Relaxed structures from a DFT study of Sn on N's site at the I1 stacking fault on (0001) in InN (P63mc)

They can include metastable forms and reference structures, such as a clean host or a free molecule. Learned potentials proposed many of the starting structures, and made any amorphous part.

A guest at one site (In108N107Sn, charge -1), relaxed in r2SCAN:
216
Lattice="10.6427 -6.1446 0 0 12.2892 0 -1.7738 1.0241 25.7689" pbc="T T T"
N 5.32 -3.068 2.127
Sn 1.771 3.07 2.078
N 8.871 3.068 2.127
N 8.722 -3.094 2.156
N 3.635 -0.107 2.157
N 7.142 -0.027 2.16
N 5.469 3.052 2.156
N 7.049 6.118 2.16
N -0.049 6.273 2.156
N 3.605 6.284 2.155
N 1.774 9.271 2.16
N -0.093 12.171 2.156
In 8.922 -1.057 2.849
In 1.772 -0.962 2.85
In 5.27 5.091 2.849
In 5.404 -1.078 2.861
In 7.189 2.003 2.862
In 8.784 5.06 2.861
In 7.001 8.15 2.861
In -0.005 8.291 2.861
In 3.556 8.297 2.862
In 10.324 -4.282 2.998
In 3.868 1.872 3.003
In 1.782 5.488 2.999
N 1.774 -1.02 5.034
N 5.336 -1.036 5.039
N 8.874 -1.028 5.033
N 7.113 2.04 5.04
N 5.318 5.118 5.034
N 8.854 5.107 5.039
N -0.002 8.21 5.039
N 3.55 8.211 5.04
N 7.077 8.185 5.039
N -0.075 2.004 5.158
N 3.623 2.005 5.16
N 1.775 5.204 5.155
In 1.773 3.07 5.619
In 5.321 -3.073 5.746
In 7.1 -0.003 5.727
In 8.87 3.071 5.746
In 7.092 6.142 5.727
In 1.774 9.221 5.727
In 8.826 -3.058 5.77
In 3.555 -0.046 5.77
In 5.366 3.088 5.772
In -0.034 6.172 5.769
In 3.583 6.173 5.77
In -0.009 12.243 5.77
N 1.773 3.072 7.832
N 5.322 -3.073 7.913
N 8.852 -3.063 7.933
N 3.548 -0.02 7.933
N 7.095 0 7.9
N 5.339 3.081 7.934
N 8.869 3.071 7.913
N 7.097 6.145 7.9
N -0.016 6.154 7.932
N 3.564 6.154 7.933
N 1.774 9.214 7.9
N -0.001 12.269 7.933
In 0.009 2.053 8.547
In 3.538 2.053 8.546
In 1.774 5.109 8.548
In 5.331 -1.026 8.6
In 8.861 -1.02 8.609
In 7.102 2.04 8.6
In 5.331 5.126 8.608
In 8.861 5.117 8.6
In 0.003 8.2 8.6
In 3.545 8.201 8.6
In 7.089 8.186 8.6
In 1.773 11.254 8.607
N 0.002 2.05 10.727
N 3.544 2.05 10.726
N 1.774 5.117 10.728
N 5.327 -1.024 10.765
N 8.868 -1.024 10.771
N 7.098 2.043 10.765
N 5.323 5.122 10.77
N 8.865 5.119 10.764
N 0.002 8.195 10.765
N 3.547 8.196 10.764
N 7.093 8.189 10.765
N 1.773 11.262 10.769
In 5.322 -3.072 11.447
In 8.875 -3.078 11.434
In -0.002 0.008 11.432
In 3.548 0.007 11.429
In 1.773 3.072 11.423
In 5.315 3.068 11.429
In 8.869 3.071 11.447
In 0.007 6.141 11.434
In 3.54 6.142 11.433
In 7.097 -0.002 11.456
In 7.095 6.144 11.453
In 1.774 9.217 11.453
N 5.322 -3.071 13.616
N 8.872 -3.074 13.609
N -0.001 0.005 13.608
N 3.547 0.003 13.603
N 7.098 -0.002 13.626
N 1.773 3.073 13.6
N 5.318 3.071 13.603
N 8.868 3.071 13.616
N 0.003 6.143 13.609
N 3.543 6.143 13.608
N 7.096 6.144 13.621
N 1.774 9.217 13.621
In 8.869 -5.12 14.306
In 7.099 -2.053 14.306
In 3.549 -2.043 14.299
In 1.775 1.027 14.298
In 5.319 1.025 14.297
In 8.875 1.023 14.306
In 0.002 4.095 14.302
In 3.546 4.094 14.298
In 7.091 4.093 14.299
In 1.773 7.168 14.306
In 5.318 7.168 14.297
In -0.001 10.244 14.297
N 8.866 -5.12 16.471
N 7.095 -2.052 16.471
N 3.548 -2.046 16.46
N 1.777 1.025 16.464
N 5.318 1.026 16.457
N 8.872 1.026 16.471
N 0.001 4.096 16.47
N 3.548 4.093 16.464
N 7.093 4.095 16.461
N 1.772 7.171 16.471
N 5.322 7.169 16.457
N -0.001 10.241 16.457
In 7.091 0.003 17.14
In 3.551 6.146 17.142
In 0.001 12.286 17.142
In 8.869 -3.073 17.16
In 3.552 -0.001 17.152
In 1.775 3.072 17.158
In 5.325 3.069 17.152
In 8.869 3.079 17.151
In 0.001 6.145 17.16
In 7.089 6.142 17.15
In 1.773 9.224 17.15
In 5.316 9.213 17.151
N 8.864 -3.075 19.328
N 3.558 -0.005 19.312
N 7.085 0.006 19.298
N 1.779 3.07 19.326
N 5.332 3.066 19.312
N 8.869 3.086 19.312
N 3.557 6.15 19.299
N 7.083 6.138 19.311
N 0 6.15 19.328
N 1.773 9.231 19.311
N 5.309 9.21 19.312
N 0.001 12.279 19.299
In 3.547 -2.048 20.023
In 7.075 -2.038 19.983
In 1.775 1.003 19.986
In 5.321 1.025 20.023
In 8.85 1.037 19.983
In 0 4.096 20.009
In 3.566 4.106 19.985
In 7.095 4.097 20.023
In 8.867 7.147 19.983
In 1.792 7.182 19.983
In 5.321 7.169 20.023
In 0 10.241 20.023
N 7.056 -2.028 22.136
N 1.775 0.983 22.139
N 8.832 1.048 22.137
N 3.585 4.116 22.139
N 8.866 7.126 22.137
N 1.81 7.193 22.137
N 3.547 -2.047 22.186
N 5.322 1.024 22.186
N 0 4.097 22.19
N 7.095 4.097 22.186
N 5.32 7.169 22.186
N 0 10.243 22.186
In 8.81 -3.106 22.751
In 1.831 3.04 22.755
In 0 6.213 22.751
In -0.001 0.004 22.89
In 3.552 -0.002 22.888
In 7.098 -0.002 22.889
In 5.326 3.07 22.888
In 8.868 3.078 22.887
In 3.544 6.144 22.889
In 7.09 6.142 22.888
In 1.774 9.223 22.887
In 5.316 9.215 22.887
N 8.787 -3.119 24.887
N 1.852 3.028 24.892
N 0 6.24 24.887
N 5.326 3.062 25.05
N 8.875 3.082 25.05
N 7.083 6.145 25.05
N 1.767 9.227 25.049
N 5.315 9.207 25.049
N 0 0.027 25.061
N 3.558 0.002 25.05
N 7.117 -0.013 25.061
N 3.525 6.132 25.061
In -0.004 4.099 25.249
In 3.547 -2.047 25.737
In 7.095 4.096 25.737
In 8.854 -5.097 25.756
In 7.107 -2.072 25.756
In 1.786 1.048 25.756
In 5.339 1.014 25.755
In 3.535 4.074 25.756
In -1.748 7.169 25.754
In 1.748 7.17 25.755
In 5.303 7.159 25.755
In 0 10.262 25.755

A guest at one site (In108N107Sn, charge -1), relaxed in r2SCAN:
216
Lattice="10.6427 -6.1446 0 0 12.2892 0 -1.7738 1.0241 25.7689" pbc="T T T"
In 8.774 -3.028 0.004
In 10.56 0.053 0.003
In 8.963 3.115 0.003
In 7.179 6.204 0.003
In 1.765 9.113 0.004
In 5.326 9.118 0.003
In 3.54 -0.366 0.145
In 1.451 3.248 0.141
In 5.64 3.255 0.141
N 8.852 -3.066 2.182
N 0.004 0.002 2.176
N 7.091 0.002 2.176
N 8.887 3.078 2.182
N 3.548 6.139 2.176
N -0.014 6.154 2.181
N 7.11 6.156 2.182
N 1.771 9.197 2.182
N 5.324 9.198 2.181
N 3.547 -0.087 2.302
N 1.7 3.113 2.296
N 5.397 3.115 2.301
In 3.549 2.048 2.76
In 7.095 -4.097 2.887
In 5.357 -1.054 2.912
In 8.865 -1.022 2.869
In -0.043 2.031 2.912
In 7.139 2.032 2.912
In 8.872 5.122 2.869
In 1.767 5.164 2.911
In 5.33 5.165 2.912
In 0 8.191 2.887
In 3.548 8.187 2.869
In 1.737 11.234 2.914
N 8.871 -1.026 5.042
N 3.547 2.048 4.973
N 8.868 5.119 5.042
N 3.548 8.193 5.042
N 7.096 -4.097 5.055
N 5.338 -1.035 5.075
N -0.017 2.039 5.075
N 7.113 2.038 5.075
N 1.773 5.138 5.073
N 5.322 5.14 5.075
N 0 8.191 5.055
N 1.757 11.254 5.076
In 8.863 -3.067 5.742
In 3.548 0.01 5.688
In 7.105 -0.006 5.75
In 1.783 3.066 5.69
In 5.312 3.066 5.688
In 8.876 3.078 5.742
In -0.008 6.145 5.742
In 7.104 6.146 5.742
In 3.547 6.154 5.749
In 1.776 9.207 5.743
In 5.319 9.208 5.742
In -0.009 12.284 5.75
N 8.867 -3.07 7.907
N 3.547 0.004 7.868
N 7.098 -0.002 7.913
N 1.776 3.07 7.871
N 5.317 3.07 7.868
N 8.872 3.075 7.907
N -0.003 6.144 7.907
N 3.546 6.146 7.912
N 7.099 6.145 7.907
N 1.775 9.212 7.908
N 5.32 9.212 7.907
N -0.002 12.289 7.913
In 7.096 -4.096 8.588
In 1.781 -1.021 8.569
In 5.313 -1.022 8.569
In 8.869 -1.025 8.592
In 3.547 2.048 8.565
In 0.006 2.053 8.574
In 7.088 2.053 8.569
In 1.773 5.112 8.574
In 5.322 5.112 8.569
In 8.87 5.121 8.592
In 0 8.191 8.588
In 3.548 8.19 8.592
N 1.776 -1.022 10.736
N 5.317 -1.023 10.737
N 0.002 2.05 10.743
N 3.547 2.048 10.735
N 7.091 2.051 10.737
N 1.773 5.117 10.743
N 5.32 5.117 10.736
N 7.096 -4.095 10.751
N 8.87 -1.025 10.753
N 8.87 5.121 10.754
N -0.001 8.19 10.751
N 3.548 8.191 10.753
In 5.321 -3.069 11.43
In 8.871 -3.073 11.436
In 0.004 0 11.43
In 3.546 0.001 11.43
In 7.092 0.001 11.421
In 1.776 3.071 11.435
In 5.319 3.072 11.43
In 8.866 3.07 11.43
In 0.001 6.142 11.436
In 3.549 6.14 11.43
In 7.091 6.142 11.427
In 1.773 9.22 11.427
N 5.321 -3.071 13.598
N 8.868 -3.071 13.607
N 3.545 -0.002 13.602
N 7.096 -0.001 13.589
N 1.775 3.071 13.608
N 5.321 3.074 13.602
N 8.867 3.071 13.598
N -0.002 6.144 13.607
N 3.55 6.143 13.603
N 7.091 6.143 13.593
N 1.773 9.22 13.593
N 0.002 12.287 13.603
In 7.09 -2.044 14.293
In 1.773 1.022 14.301
In 5.325 1.021 14.283
In 8.862 1.025 14.293
In 0 4.096 14.302
In 3.549 4.097 14.301
In 7.099 4.099 14.294
In 1.775 7.174 14.284
In 5.326 7.172 14.293
In 8.864 7.164 14.284
In -0.001 10.235 14.293
In 3.546 10.236 14.294
N 5.33 1.018 16.44
N 1.774 7.18 16.44
N 8.858 7.162 16.44
N 7.083 -2.041 16.453
N 1.773 1.018 16.469
N 8.856 1.03 16.453
N -0.005 4.099 16.47
N 3.552 4.099 16.469
N 7.105 4.103 16.454
N 5.332 7.175 16.453
N -0.001 10.228 16.454
N 3.546 10.228 16.454
In 8.848 -3.083 17.125
In 3.565 -0.012 17.127
In 1.774 3.072 17.15
In 5.34 3.062 17.126
In -0.002 6.167 17.125
In 3.548 6.167 17.126
In -0.019 12.277 17.126
In 5.321 -3.072 17.165
In 7.095 0 17.165
In 8.868 3.072 17.165
In 7.094 6.144 17.165
In 1.773 9.217 17.165
N 5.32 -3.072 19.327
N 8.829 -3.092 19.278
N 3.582 -0.023 19.28
N 7.093 0.001 19.328
N 1.773 3.073 19.332
N 5.359 3.053 19.279
N 8.868 3.072 19.327
N 7.095 6.145 19.328
N -0.003 6.188 19.278
N 3.549 6.188 19.279
N 1.773 9.216 19.328
N -0.036 12.266 19.28
In 1.773 0.958 19.896
In -0.059 4.13 19.893
In 3.605 4.13 19.894
In 8.871 -5.119 20.031
In 7.089 -2.046 20.029
In 5.317 1.026 20.032
In 8.864 1.027 20.03
In 7.099 4.099 20.03
In 1.773 7.165 20.031
In 5.325 7.172 20.03
In -0.001 10.236 20.03
In 3.547 10.236 20.03
N 1.772 0.933 22.032
N -0.083 4.144 22.028
N 3.628 4.144 22.029
N 8.891 -5.108 22.203
N 7.089 -2.038 22.191
N 5.298 1.037 22.203
N 8.857 1.023 22.192
N 7.1 4.107 22.192
N 1.773 7.143 22.203
N 5.332 7.169 22.192
N 0.006 10.232 22.192
N 3.54 10.233 22.192
In 1.772 3.076 22.391
In 5.32 -3.072 22.879
In 8.88 -3.049 22.897
In 0.025 -0.001 22.898
In 3.52 0.001 22.898
In 7.076 0.01 22.897
In 5.308 3.096 22.898
In 8.868 3.072 22.879
In -0.014 6.121 22.896
In 3.561 6.122 22.898
In 7.112 6.155 22.897
In 1.773 9.196 22.897
N 5.318 -3.069 25.038
Sn 1.777 3.073 24.988
N 8.871 3.068 25.038
N 8.719 -3.053 25.066
N 3.596 -0.129 25.068
N 7.048 0.026 25.071
N 5.469 3.093 25.067
N 7.141 6.171 25.071
N -0.088 6.251 25.067
N 3.639 6.26 25.067
N 1.773 9.162 25.071
N -0.056 12.15 25.067
In -1.723 1.053 25.76
In 5.268 1.056 25.761
In 1.775 7.106 25.76
